Relaxed structures from a DFT study of the D022 Al3Nb(112) / 7.3 O atoms per nm² / D022 Al3Nb(112) junction

They can include metastable forms and reference structures, such as a clean host or a free molecule. Learned potentials proposed many of the starting structures, and made any amorphous part.

The stack (Al87Nb29O6), relaxed in r2SCAN under constraints:
122
Lattice="7.4268 0 0 -2.9747 11.1157 0 0 0 35" pbc="T T F"
Al 1.241 0.658 6.5
Nb 5.944 1.584 6.5
Al 3.221 2.51 6.5
Al 0.497 3.437 6.5
Al 5.201 4.363 6.5
Nb 2.477 5.289 6.5
Al -0.246 6.216 6.5
Al 4.457 7.142 6.5
Al 1.734 8.068 6.5
Nb -0.99 8.995 6.5
Al 3.713 9.921 6.5
Al 0.99 10.847 6.5
Al 6.934 0.526 8.792
Al 4.211 1.453 8.792
Nb 1.487 2.379 8.792
Al 6.191 3.305 8.792
Al 3.467 4.231 8.792
Al 0.744 5.158 8.792
Nb 5.447 6.084 8.792
Al 2.723 7.01 8.792
Al 0 7.937 8.792
Al 4.703 8.863 8.792
Nb 1.98 9.789 8.792
Al -0.744 10.716 8.792
Al 5.2 0.401 11.067
Al 2.472 1.324 11.054
Al -0.26 2.261 11.065
Nb 4.452 3.189 11.097
Al 1.719 4.117 11.079
Al -1.008 5.039 11.102
Al 3.697 5.95 11.117
Nb 0.972 6.886 11.132
Al -1.746 7.804 11.102
Al 2.959 8.73 11.106
Al 0.234 9.648 11.087
Nb -2.487 10.579 11.086
Nb 3.443 0.287 13.309
Al 0.728 1.211 13.301
Al 2.699 3.058 13.323
Al 5.459 2.096 13.372
Nb -0.007 3.972 13.4
Al 4.709 4.873 13.443
Al 1.962 5.799 13.416
Al -0.761 6.737 13.44
Al 1.21 8.639 13.426
Al -1.462 9.483 13.384
Al 3.199 10.483 13.35
Nb 3.898 7.682 13.489
Al 1.77 0.093 15.427
Al 3.78 1.939 15.486
Al 4.188 9.356 15.648
Nb 6.46 1.034 15.666
Al 1.061 2.83 15.719
Nb 2.971 4.717 15.717
Al 0.219 5.606 15.74
Al 2.196 7.439 15.724
Al 5.761 3.771 15.759
Nb -0.649 8.454 15.797
Al 4.9 6.597 15.867
O 2.973 10.303 16.528
O 4.438 1.204 17.045
O 1.229 8.499 16.96
O -0.46 10.589 17.012
Al 1.395 10.434 17.332
O 0.076 1.032 17.644
Nb 3.928 3.035 18.122
Al 1.315 4.457 18.072
Nb -1.393 5.311 18.126
Al 6.702 2.527 18.249
Al 3.358 6.15 18.157
Al 0.607 7.244 18.163
Al -2.125 8.155 18.215
Al -1.79 10.912 18.262
O 1.631 10.195 19.078
Al 3.085 0.669 20.27
Al 3.539 8.051 20.336
Al 2.84 10.877 20.303
Al 2.352 3.411 20.438
Al -0.326 4.334 20.432
Al 4.349 5.237 20.449
Nb 1.607 6.178 20.42
Al 0.787 9.052 20.357
Nb 5.12 2.525 20.526
Al -1.112 7.121 20.46
Al 0.323 1.482 20.588
Nb -1.88 9.836 20.574
Nb 0.623 3.289 22.718
Al 2.61 5.137 22.737
Al -0.134 6.077 22.745
Nb 4.557 6.99 22.729
Al 1.841 7.936 22.689
Al 3.775 9.771 22.706
Nb 1.078 10.704 22.71
Al 1.359 0.478 22.781
Al 6.041 1.428 22.788
Al 3.329 2.342 22.751
Al 5.315 4.232 22.753
Al -0.877 8.826 22.779
Nb 7.022 0.385 25.048
Al 4.299 1.311 25.048
Al 1.575 2.238 25.048
Al 6.278 3.164 25.048
Nb 3.555 4.09 25.048
Al 0.831 5.017 25.048
Al 5.535 5.943 25.048
Al 2.811 6.869 25.048
Nb 0.088 7.795 25.048
Al 4.791 8.722 25.048
Al 2.068 9.648 25.048
Al -0.656 10.574 25.048
Al 5.288 0.253 27.34
Nb 2.565 1.18 27.34
Al -0.158 2.106 27.34
Al 4.545 3.032 27.34
Al 1.821 3.959 27.34
Nb -0.902 4.885 27.34
Al 3.801 5.811 27.34
Al 1.078 6.738 27.34
Al -1.646 7.664 27.34
Nb 3.057 8.59 27.34
Al 0.334 9.516 27.34
Al -2.39 10.443 27.34

The stack (Al90Nb30O6), relaxed in r2SCAN under constraints:
126
Lattice="7.4268 0 0 -2.9747 11.1157 0 0 0 35" pbc="T T F"
Al 1.241 0.658 6.5
Nb 5.944 1.584 6.5
Al 3.221 2.51 6.5
Al 0.497 3.437 6.5
Al 5.201 4.363 6.5
Nb 2.477 5.289 6.5
Al -0.246 6.216 6.5
Al 4.457 7.142 6.5
Al 1.734 8.068 6.5
Nb -0.99 8.995 6.5
Al 3.713 9.921 6.5
Al 0.99 10.847 6.5
Al 6.934 0.526 8.792
Al 4.211 1.453 8.792
Nb 1.487 2.379 8.792
Al 6.191 3.305 8.792
Al 3.467 4.231 8.792
Al 0.744 5.158 8.792
Nb 5.447 6.084 8.792
Al 2.723 7.01 8.792
Al 0 7.937 8.792
Al 4.703 8.863 8.792
Nb 1.98 9.789 8.792
Al -0.744 10.716 8.792
Al 5.189 0.414 11.086
Al 2.467 1.341 11.09
Al -0.266 2.264 11.098
Nb 4.445 3.19 11.102
Al 1.723 4.108 11.102
Al -1.005 5.04 11.108
Al 3.702 5.955 11.109
Nb 0.985 6.878 11.079
Al -1.738 7.814 11.085
Al 2.96 8.739 11.102
Al 0.241 9.666 11.068
Nb -2.494 10.606 11.076
Al 1.229 8.617 13.345
Al -1.515 9.577 13.305
Nb 3.463 0.284 13.375
Al 0.721 1.218 13.391
Al 5.418 2.151 13.407
Al 2.711 3.05 13.411
Nb -0.025 3.977 13.436
Al 4.682 4.906 13.428
Al 1.968 5.815 13.405
Al -0.742 6.754 13.391
Al 3.192 10.497 13.37
Nb 3.946 7.693 13.481
Nb -0.517 8.535 15.449
Al 1.736 0.143 15.651
Nb 6.441 1.183 15.703
Al 3.709 1.951 15.72
Al 0.999 2.892 15.739
Nb 2.917 4.698 15.708
Al 2.118 7.521 15.662
Al 4.251 9.513 15.651
Al 1.587 10.281 15.686
Al 5.669 3.858 15.756
Al 0.22 5.682 15.788
Al 4.976 6.547 15.8
O 4.788 6.928 17.606
O 2.187 7.682 17.587
O 4.144 9.371 17.565
O 1.494 10.226 17.61
O -0.539 8.532 17.685
Al -0.271 10.3 17.978
Al 0.024 0.009 18.122
Al 4.831 0.889 18.1
Nb 1.978 1.752 18.066
Nb 4.071 3.543 18.116
Al -0.634 2.657 18.198
Al 1.284 4.455 18.151
Al 3.231 6.203 18.211
Al 0.544 7.136 18.231
Nb -1.371 5.29 18.383
Al -2.121 8.313 18.552
Al 2.611 9.159 18.563
O 0.082 9.998 19.712
Al 3.123 0.577 20.514
Al 2.406 3.341 20.531
Al 0.439 1.501 20.561
Nb 5.139 2.408 20.59
Al -0.313 4.263 20.635
Al 4.362 5.2 20.615
Nb 1.654 6.131 20.646
Al -1.083 6.998 20.718
Al 3.63 7.964 20.738
Al 2.952 10.793 20.661
Al 0.941 8.842 20.814
Nb -1.823 9.774 20.779
Al 1.426 0.449 22.928
Al 6.125 1.382 22.945
Al 3.395 2.292 22.909
Nb 0.692 3.215 22.899
Al 5.38 4.137 22.936
Al 2.664 5.048 22.942
Al -0.065 5.978 22.967
Nb 4.628 6.903 22.977
Al 1.923 7.823 23.018
Al -0.8 8.762 23.002
Al 3.881 9.703 22.997
Nb 1.176 10.636 22.952
Nb 7.105 0.313 25.256
Al 4.381 1.239 25.256
Al 1.658 2.165 25.256
Al 6.361 3.092 25.256
Nb 3.637 4.018 25.256
Al 0.914 4.944 25.256
Al 5.617 5.871 25.256
Al 2.894 6.797 25.256
Nb 0.17 7.723 25.256
Al 4.874 8.649 25.256
Al 2.15 9.576 25.256
Al -0.573 10.502 25.256
Al 5.371 0.181 27.548
Nb 2.648 1.107 27.548
Al -0.076 2.034 27.548
Al 4.627 2.96 27.548
Al 1.904 3.886 27.548
Nb -0.82 4.813 27.548
Al 3.884 5.739 27.548
Al 1.16 6.665 27.548
Al -1.563 7.592 27.548
Nb 3.14 8.518 27.548
Al 0.417 9.444 27.548
Al -2.307 10.37 27.548

The stack (Al90Nb30O6), relaxed in r2SCAN under constraints:
126
Lattice="7.4268 0 0 -2.9747 11.1157 0 0 0 35" pbc="T T F"
Al 1.241 0.658 6.5
Nb 5.944 1.584 6.5
Al 3.221 2.51 6.5
Al 0.497 3.437 6.5
Al 5.201 4.363 6.5
Nb 2.477 5.289 6.5
Al -0.246 6.216 6.5
Al 4.457 7.142 6.5
Al 1.734 8.068 6.5
Nb -0.99 8.995 6.5
Al 3.713 9.921 6.5
Al 0.99 10.847 6.5
Al 6.934 0.526 8.792
Al 4.211 1.453 8.792
Nb 1.487 2.379 8.792
Al 6.191 3.305 8.792
Al 3.467 4.231 8.792
Al 0.744 5.158 8.792
Nb 5.447 6.084 8.792
Al 2.723 7.01 8.792
Al 0 7.937 8.792
Al 4.703 8.863 8.792
Nb 1.98 9.789 8.792
Al -0.744 10.716 8.792
Al 0.245 9.678 11.027
Al 5.194 0.414 11.089
Al 2.461 1.35 11.079
Al -0.265 2.261 11.12
Al 1.737 4.106 11.099
Al -1.001 5.027 11.102
Al 3.711 5.943 11.112
Nb 0.987 6.87 11.069
Al -1.737 7.796 11.064
Al 2.982 8.72 11.061
Nb -2.493 10.606 11.102
Nb 4.446 3.189 11.151
Al 1.239 8.605 13.237
Al -1.433 9.497 13.248
Nb 3.445 0.299 13.349
Al 0.745 1.181 13.437
Al 2.708 3.034 13.444
Al 1.959 5.762 13.387
Al -0.735 6.74 13.363
Nb 3.943 7.685 13.422
Al 3.213 10.462 13.371
Al 5.424 2.116 13.455
Nb -0.045 3.957 13.473
Al 4.702 4.92 13.502
Al 2.148 7.431 15.428
Nb -0.428 8.502 15.484
Al 4.429 9.45 15.514
Al 1.487 10.5 15.518
Al 1.814 0.179 15.731
Nb 6.448 1.055 15.8
Al 3.706 1.987 15.808
Al 0.946 2.884 15.83
Nb 0.137 5.64 15.8
Al 5.617 3.754 15.902
Nb 2.871 4.763 15.878
Al 4.917 6.704 15.953
O 1.672 8.939 16.377
O 3.743 10.213 17.085
O 3.948 7.868 17.615
O -0.626 8.751 17.7
Al 0.205 7.141 17.922
Al 2.575 9.053 17.93
Al 4.611 1 18.191
Nb 1.967 1.787 18.216
Al 3.135 6.297 18.221
Al 6.655 2.652 18.273
Al 3.85 3.644 18.262
Al 1.129 4.477 18.258
Al 0.027 0.05 18.421
Nb 5.894 5.285 18.357
Al -0.336 10.322 18.513
O 1.776 7.561 18.619
O 1.52 10.302 18.644
Al -2.086 8.186 18.679
Nb 4.908 2.565 20.613
Al 2.199 3.547 20.633
Al 4.141 5.41 20.606
Al 2.857 0.848 20.733
Al 0.193 1.701 20.673
Al -0.523 4.414 20.664
Nb 1.444 6.297 20.678
Nb -2.036 10.004 20.714
Al 2.682 10.982 20.739
Al -1.252 7.111 20.777
Al 3.335 8.245 20.886
Al 0.593 9.018 20.919
Al 1.189 0.636 23.011
Al 5.894 1.574 23.02
Al 3.182 2.478 22.987
Nb 0.475 3.391 22.957
Al 5.169 4.322 22.97
Al 2.461 5.229 22.988
Al -0.259 6.151 23.023
Nb 4.434 7.078 23.014
Nb 0.95 10.792 22.957
Al 1.703 7.987 23.074
Al -1.066 8.963 23.085
Al 3.673 9.882 23.053
Nb 6.895 0.479 25.308
Al 4.172 1.405 25.308
Al 1.448 2.331 25.308
Al 6.151 3.258 25.308
Nb 3.428 4.184 25.308
Al 0.704 5.11 25.308
Al 5.408 6.037 25.308
Al 2.684 6.963 25.308
Nb -0.039 7.889 25.308
Al 4.664 8.815 25.308
Al 1.941 9.742 25.308
Al -0.783 10.668 25.308
Al 5.162 0.347 27.6
Nb 2.438 1.273 27.6
Al -0.285 2.2 27.6
Al 4.418 3.126 27.6
Al 1.694 4.052 27.6
Nb -1.029 4.979 27.6
Al 3.674 5.905 27.6
Al 0.951 6.831 27.6
Al -1.773 7.758 27.6
Nb 2.93 8.684 27.6
Al 0.207 9.61 27.6
Al -2.517 10.537 27.6

The stack (Al90Nb30O6), relaxed in r2SCAN under constraints:
126
Lattice="7.4268 0 0 -2.9747 11.1157 0 0 0 35" pbc="T T F"
Al 1.241 0.658 6.5
Nb 5.944 1.584 6.5
Al 3.221 2.51 6.5
Al 0.497 3.437 6.5
Al 5.201 4.363 6.5
Nb 2.477 5.289 6.5
Al -0.246 6.216 6.5
Al 4.457 7.142 6.5
Al 1.734 8.068 6.5
Nb -0.99 8.995 6.5
Al 3.713 9.921 6.5
Al 0.99 10.847 6.5
Al 6.934 0.526 8.792
Al 4.211 1.453 8.792
Nb 1.487 2.379 8.792
Al 6.191 3.305 8.792
Al 3.467 4.231 8.792
Al 0.744 5.158 8.792
Nb 5.447 6.084 8.792
Al 2.723 7.01 8.792
Al 0 7.937 8.792
Al 4.703 8.863 8.792
Nb 1.98 9.789 8.792
Al -0.744 10.716 8.792
Al 0.24 9.676 11.044
Al 5.193 0.416 11.089
Al 2.461 1.347 11.095
Al -0.262 2.264 11.104
Nb 4.442 3.188 11.128
Al 1.731 4.114 11.121
Al -0.996 5.03 11.116
Al 3.696 5.952 11.104
Nb 0.986 6.88 11.092
Al -1.735 7.797 11.075
Al 2.965 8.734 11.063
Nb -2.492 10.605 11.078
Al 1.209 8.631 13.295
Al -1.48 9.53 13.269
Nb 3.466 0.294 13.379
Al 0.736 1.211 13.401
Al 5.44 2.134 13.419
Al 4.672 4.881 13.42
Al -0.747 6.71 13.396
Nb 3.944 7.671 13.352
Al 3.199 10.485 13.368
Al 2.704 3.041 13.453
Nb -0.02 3.979 13.48
Al 1.918 5.825 13.471
Al 2.212 7.598 15.473
Nb -0.596 8.475 15.476
Al 4.307 9.471 15.539
Al 5.007 6.51 15.629
Al 1.744 0.188 15.653
Nb 6.487 1.125 15.683
Al 3.733 1.972 15.746
Al 1.484 10.343 15.698
Al 5.7 3.8 15.811
Al 0.954 3.005 15.875
Nb 2.949 4.775 15.88
Nb 0.229 5.843 16.005
O 2.739 9.028 16.461
O 1.982 6.631 17.084
Al -0.32 10.096 17.829
Al -2.009 7.885 17.897
Al 4.792 0.867 18.031
Al -2.874 11.079 18.063
Nb 2.116 1.694 18.156
Al -0.686 2.581 18.18
Al 4.018 3.503 18.201
Al 2.487 8.984 18.174
Nb 6.005 5.266 18.3
Al 1.235 4.291 18.419
Al 3.23 6.095 18.477
Al 0.551 6.98 18.491
O 3.708 7.852 18.645
O -1.921 9.556 18.584
O 0.823 8.825 18.671
O 2.876 10.558 18.767
Al 3.083 0.507 20.527
Al 0.353 1.448 20.571
Nb 5.048 2.372 20.562
Al 2.34 3.253 20.642
Al -0.446 4.19 20.674
Al 4.29 5.098 20.694
Nb 1.559 5.941 20.744
Al -1.19 6.974 20.673
Al 3.492 7.922 20.673
Al 0.767 8.736 20.713
Al 2.921 10.71 20.694
Nb -1.844 9.766 20.808
Al 1.333 0.385 22.939
Al 6.029 1.298 22.95
Al 3.315 2.19 22.931
Nb 0.59 3.127 22.935
Nb 1.097 10.536 22.882
Al 5.294 4.047 22.96
Al 2.576 4.96 22.997
Al -0.167 5.904 22.972
Nb 4.54 6.826 22.957
Al 1.837 7.749 22.989
Al -0.895 8.679 23.024
Al 3.819 9.615 22.981
Nb 7.017 0.228 25.266
Al 4.294 1.154 25.266
Al 1.57 2.081 25.266
Al 6.274 3.007 25.266
Nb 3.55 3.933 25.266
Al 0.827 4.859 25.266
Al 5.53 5.786 25.266
Al 2.806 6.712 25.266
Nb 0.083 7.638 25.266
Al 4.786 8.565 25.266
Al 2.063 9.491 25.266
Al -0.661 10.417 25.266
Al 5.284 0.096 27.558
Nb 2.56 1.023 27.558
Al -0.163 1.949 27.558
Al 4.54 2.875 27.558
Al 1.817 3.802 27.558
Nb -0.907 4.728 27.558
Al 3.796 5.654 27.558
Al 1.073 6.58 27.558
Al -1.651 7.507 27.558
Nb 3.053 8.433 27.558
Al 0.329 9.359 27.558
Al -2.394 10.286 27.558

The stack (Al90Nb30O6), relaxed in r2SCAN under constraints:
126
Lattice="7.4268 0 0 -2.9747 11.1157 0 0 0 35" pbc="T T F"
Al 1.241 0.658 6.5
Nb 5.944 1.584 6.5
Al 3.221 2.51 6.5
Al 0.497 3.437 6.5
Al 5.201 4.363 6.5
Nb 2.477 5.289 6.5
Al -0.246 6.216 6.5
Al 4.457 7.142 6.5
Al 1.734 8.068 6.5
Nb -0.99 8.995 6.5
Al 3.713 9.921 6.5
Al 0.99 10.847 6.5
Al 6.934 0.526 8.792
Al 4.211 1.453 8.792
Nb 1.487 2.379 8.792
Al 6.191 3.305 8.792
Al 3.467 4.231 8.792
Al 0.744 5.158 8.792
Nb 5.447 6.084 8.792
Al 2.723 7.01 8.792
Al 0 7.937 8.792
Al 4.703 8.863 8.792
Nb 1.98 9.789 8.792
Al -0.744 10.716 8.792
Al 5.181 0.419 11.088
Al 2.453 1.347 11.088
Al -0.27 2.259 11.117
Nb 4.44 3.185 11.108
Al 1.716 4.105 11.096
Al -1.007 5.029 11.106
Al 3.702 5.945 11.105
Nb 0.981 6.872 11.07
Al -1.741 7.806 11.078
Al 2.963 8.729 11.088
Al 0.238 9.672 11.05
Nb -2.506 10.608 11.092
Al 1.216 8.579 13.284
Al -1.492 9.549 13.269
Nb 3.445 0.3 13.369
Al 0.71 1.21 13.45
Al 5.419 2.14 13.434
Al 2.69 3.055 13.406
Nb -0.033 3.972 13.446
Al 4.675 4.893 13.429
Al 1.962 5.8 13.395
Al -0.752 6.721 13.381
Al 3.175 10.483 13.366
Nb 3.943 7.684 13.468
Nb -0.505 8.509 15.418
Al 1.488 10.194 15.484
Al 2.122 7.511 15.618
Al 4.36 9.494 15.563
Al 1.799 0.138 15.736
Al 3.665 2.025 15.706
Nb 2.901 4.709 15.705
Nb 6.361 1.136 15.783
Al 0.972 2.865 15.786
Al 5.679 3.857 15.757
Al 0.226 5.688 15.796
Al 4.964 6.551 15.814
O 2.082 10.701 17.12
O 2.25 7.774 17.496
O 4.272 9.477 17.458
O 4.782 6.995 17.618
O -0.567 8.603 17.59
Nb 4.076 3.611 18.109
Nb 2.039 1.701 18.175
Al -0.633 2.695 18.246
Al 1.293 4.51 18.163
Al 3.211 6.29 18.204
Al 2.671 9.373 18.246
Al 4.745 0.996 18.281
Al 0.074 0.034 18.369
Nb -1.338 5.382 18.365
Al 0.63 7.412 18.372
Al -0.281 10.26 18.36
Al -2.096 8.398 18.533
O 1.133 9.343 19.085
Al 0.401 1.644 20.639
Nb 5.124 2.556 20.63
Al 2.391 3.447 20.56
Al -0.331 4.372 20.645
Al 4.359 5.293 20.613
Al 3.048 0.754 20.652
Nb 1.65 6.152 20.659
Al -1.104 7.109 20.702
Al 3.564 8.025 20.703
Nb -1.898 9.928 20.739
Al 2.909 10.991 20.666
Al 0.787 8.947 20.817
Al 3.358 2.399 22.932
Nb 0.652 3.325 22.921
Al 5.348 4.25 22.938
Nb 1.126 10.722 22.896
Al 1.369 0.559 22.962
Al 6.081 1.497 22.966
Al 2.632 5.15 22.953
Al -0.098 6.091 22.961
Nb 4.591 7.01 22.964
Al 1.889 7.92 22.981
Al -0.892 8.889 23.019
Al 3.825 9.793 22.957
Nb 7.06 0.413 25.253
Al 4.336 1.339 25.253
Al 1.613 2.266 25.253
Al 6.316 3.192 25.253
Nb 3.593 4.118 25.253
Al 0.869 5.044 25.253
Al 5.573 5.971 25.253
Al 2.849 6.897 25.253
Nb 0.126 7.823 25.253
Al 4.829 8.75 25.253
Al 2.105 9.676 25.253
Al -0.618 10.602 25.253
Al 5.326 0.281 27.545
Nb 2.603 1.208 27.545
Al -0.121 2.134 27.545
Al 4.583 3.06 27.545
Al 1.859 3.987 27.545
Nb -0.864 4.913 27.545
Al 3.839 5.839 27.545
Al 1.115 6.765 27.545
Al -1.608 7.692 27.545
Nb 3.095 8.618 27.545
Al 0.372 9.544 27.545
Al -2.352 10.471 27.545

The stack (Al90Nb30O6, net moment 1 μB), relaxed in r2SCAN under constraints:
126
Lattice="7.4268 0 0 -2.9747 11.1157 0 0 0 35" pbc="T T F"
Al 1.241 0.658 6.5
Nb 5.944 1.584 6.5
Al 3.221 2.51 6.5
Al 0.497 3.437 6.5
Al 5.201 4.363 6.5
Nb 2.477 5.289 6.5
Al -0.246 6.216 6.5
Al 4.457 7.142 6.5
Al 1.734 8.068 6.5
Nb -0.99 8.995 6.5
Al 3.713 9.921 6.5
Al 0.99 10.847 6.5
Al 6.934 0.526 8.792
Al 4.211 1.453 8.792
Nb 1.487 2.379 8.792
Al 6.191 3.305 8.792
Al 3.467 4.231 8.792
Al 0.744 5.158 8.792
Nb 5.447 6.084 8.792
Al 2.723 7.01 8.792
Al 0 7.937 8.792
Al 4.703 8.863 8.792
Nb 1.98 9.789 8.792
Al -0.744 10.716 8.792
Al 5.187 0.408 11.089
Al 2.468 1.332 11.092
Al -0.264 2.252 11.1
Nb 4.444 3.186 11.106
Al 1.73 4.102 11.088
Al -1.001 5.033 11.093
Al 3.713 5.954 11.097
Nb 0.988 6.881 11.073
Al -1.741 7.822 11.076
Al 2.963 8.737 11.105
Al 0.238 9.667 11.077
Nb -2.496 10.604 11.087
Al 2.004 5.801 13.347
Al -0.742 6.76 13.32
Al -1.524 9.578 13.328
Nb 3.45 0.281 13.399
Al 0.725 1.194 13.421
Al 5.417 2.119 13.401
Al 2.719 3.035 13.403
Nb -0.033 3.962 13.434
Al 4.697 4.915 13.425
Al 1.221 8.611 13.359
Al 3.175 10.485 13.385
Nb 3.962 7.692 13.502
Nb -0.563 8.478 15.486
Al 0.373 5.555 15.551
Al 2.136 7.535 15.648
Al 1.734 0.108 15.733
Nb 6.414 1.168 15.731
Al 3.678 1.938 15.738
Al 5.625 3.785 15.7
Nb 2.9 4.714 15.698
Al 4.205 9.523 15.675
Al 1.503 10.3 15.734
Al 1.009 2.847 15.754
Al 4.817 6.586 15.919
O -0.858 6.432 16.466
O 2.055 7.711 17.575
O 4.055 9.413 17.595
O 1.402 10.27 17.646
O 4.646 6.992 17.744
O -0.56 8.6 17.676
Al 4.781 0.929 18.136
Nb 4.081 3.612 18.086
Al 7.404 0.031 18.193
Nb 1.982 1.74 18.151
Al -0.654 2.704 18.205
Al 1.276 4.458 18.17
Al 3.101 6.263 18.261
Al -0.294 10.283 18.326
Nb -1.382 5.391 18.422
Al 0.494 7.3 18.476
Al -2.15 8.411 18.574
Al 2.512 9.19 18.585
Al 3.1 0.729 20.586
Al 0.388 1.608 20.579
Nb 5.118 2.523 20.586
Al 2.386 3.431 20.554
Al 4.345 5.286 20.633
Al 2.861 10.907 20.647
Al -0.341 4.363 20.662
Nb 1.65 6.185 20.668
Al -1.112 7.109 20.732
Al 0.841 9.024 20.732
Nb -1.823 9.946 20.715
Al 3.6 8.07 20.77
Al 1.39 0.565 22.936
Al 6.096 1.482 22.941
Al 3.369 2.4 22.92
Nb 0.662 3.32 22.909
Al 5.356 4.243 22.943
Nb 1.135 10.741 22.919
Al 2.639 5.155 22.959
Al -0.087 6.087 22.969
Nb 4.609 7.014 22.981
Al 1.882 7.944 22.971
Al -0.845 8.883 22.999
Al 3.856 9.815 22.965
Nb 7.078 0.417 25.249
Al 4.355 1.343 25.249
Al 1.631 2.27 25.249
Al 6.335 3.196 25.249
Nb 3.611 4.122 25.249
Al 0.888 5.048 25.249
Al 5.591 5.975 25.249
Al 2.867 6.901 25.249
Nb 0.144 7.827 25.249
Al 4.847 8.754 25.249
Al 2.124 9.68 25.249
Al -0.6 10.606 25.249
Al 5.345 0.285 27.541
Nb 2.621 1.212 27.541
Al -0.102 2.138 27.541
Al 4.601 3.064 27.541
Al 1.877 3.991 27.541
Nb -0.846 4.917 27.541
Al 3.857 5.843 27.541
Al 1.134 6.769 27.541
Al -1.59 7.696 27.541
Nb 3.114 8.622 27.541
Al 0.39 9.548 27.541
Al -2.333 10.475 27.541

One of the parted halves (Al45Nb15O6), relaxed in r2SCAN with the first 24 atoms held:
66
Lattice="7.4268 0 0 -2.9747 11.1157 0 0 0 35" pbc="T T F"
Nb 7.078 0.417 25.249
Al 4.355 1.343 25.249
Al 1.631 2.27 25.249
Al 6.335 3.196 25.249
Nb 3.611 4.122 25.249
Al 0.888 5.048 25.249
Al 5.591 5.975 25.249
Al 2.867 6.901 25.249
Nb 0.144 7.827 25.249
Al 4.847 8.754 25.249
Al 2.124 9.68 25.249
Al -0.6 10.606 25.249
Al 5.345 0.285 27.541
Nb 2.621 1.212 27.541
Al -0.102 2.138 27.541
Al 4.601 3.064 27.541
Al 1.877 3.991 27.541
Nb -0.846 4.917 27.541
Al 3.857 5.843 27.541
Al 1.134 6.769 27.541
Al -1.59 7.696 27.541
Nb 3.114 8.622 27.541
Al 0.39 9.548 27.541
Al -2.333 10.475 27.541
O 1.794 0.283 17.245
O 2.042 7.561 17.336
O -0.562 8.576 17.32
O 4.126 9.404 17.398
O 6.502 1.12 17.477
Al 0.334 7.056 17.597
O 1.464 10.44 17.598
Al -2.743 10.991 18.028
Al 4.822 1.027 18.099
Al 2.521 9.103 18.069
Al -0.226 10.14 18.109
Al 3.211 6.391 18.218
Al -2.119 8.204 18.229
Al 1.186 4.517 18.27
Al -0.628 2.689 18.392
Nb 3.859 3.761 18.393
Nb 2.241 1.903 18.478
Nb 5.944 5.284 18.492
Al 3.612 8.088 20.526
Al 3.171 0.607 20.629
Al 0.437 1.581 20.625
Al -1.064 7.138 20.572
Nb -1.774 9.917 20.634
Al 2.919 10.866 20.642
Nb 5.102 2.496 20.674
Al 2.369 3.441 20.749
Al -0.346 4.379 20.719
Al 4.363 5.323 20.702
Nb 1.658 6.18 20.654
Al 0.883 8.975 20.65
Al 1.402 0.533 22.933
Al 6.118 1.445 22.945
Al -0.099 6.106 22.933
Nb 4.606 7.033 22.937
Al 1.903 7.943 22.924
Al -0.83 8.858 22.935
Al 3.87 9.79 22.927
Nb 1.15 10.713 22.938
Al 3.385 2.374 22.969
Nb 0.656 3.316 22.971
Al 5.348 4.24 22.968
Al 2.629 5.185 22.967

One of the parted halves (Al45Nb15O), relaxed in r2SCAN with the first 24 atoms held:
61
Lattice="7.4268 0 0 -2.9747 11.1157 0 0 0 35" pbc="T T F"
Al 1.241 0.658 6.5
Nb 5.944 1.584 6.5
Al 3.221 2.51 6.5
Al 0.497 3.437 6.5
Al 5.201 4.363 6.5
Nb 2.477 5.289 6.5
Al -0.246 6.216 6.5
Al 4.457 7.142 6.5
Al 1.734 8.068 6.5
Nb -0.99 8.995 6.5
Al 3.713 9.921 6.5
Al 0.99 10.847 6.5
Al 6.934 0.526 8.792
Al 4.211 1.453 8.792
Nb 1.487 2.379 8.792
Al 6.191 3.305 8.792
Al 3.467 4.231 8.792
Al 0.744 5.158 8.792
Nb 5.447 6.084 8.792
Al 2.723 7.01 8.792
Al 0 7.937 8.792
Al 4.703 8.863 8.792
Nb 1.98 9.789 8.792
Al -0.744 10.716 8.792
Al 5.195 0.408 11.098
Al 2.457 1.339 11.103
Al -0.262 2.257 11.096
Nb 4.441 3.187 11.081
Al 1.722 4.115 11.097
Al -1.004 5.04 11.1
Al 3.698 5.97 11.092
Nb 0.975 6.892 11.077
Al -1.743 7.818 11.1
Al 2.955 8.749 11.105
Al 0.231 9.67 11.088
Nb -2.489 10.596 11.084
Nb 3.451 0.284 13.396
Al 0.71 1.217 13.406
Al 5.401 2.158 13.373
Al 2.69 3.059 13.414
Nb -0.038 3.995 13.421
Al 4.672 4.906 13.369
Al 1.944 5.855 13.362
Al -0.776 6.766 13.419
Nb 3.951 7.688 13.409
Al 1.209 8.627 13.384
Al -1.521 9.569 13.38
Al 3.196 10.475 13.414
Nb 6.404 1.108 15.593
Nb 2.967 4.826 15.61
Al 2.198 7.564 15.641
Nb -0.501 8.525 15.598
Al 1.707 0.121 15.689
Al 3.762 1.964 15.681
Al 0.356 5.757 15.669
Al 4.268 9.442 15.719
Al 5.74 3.74 15.789
Al 1.511 10.328 15.847
Al 1.039 2.91 15.873
Al 5.035 6.74 15.931
O 4.776 5.08 16.613
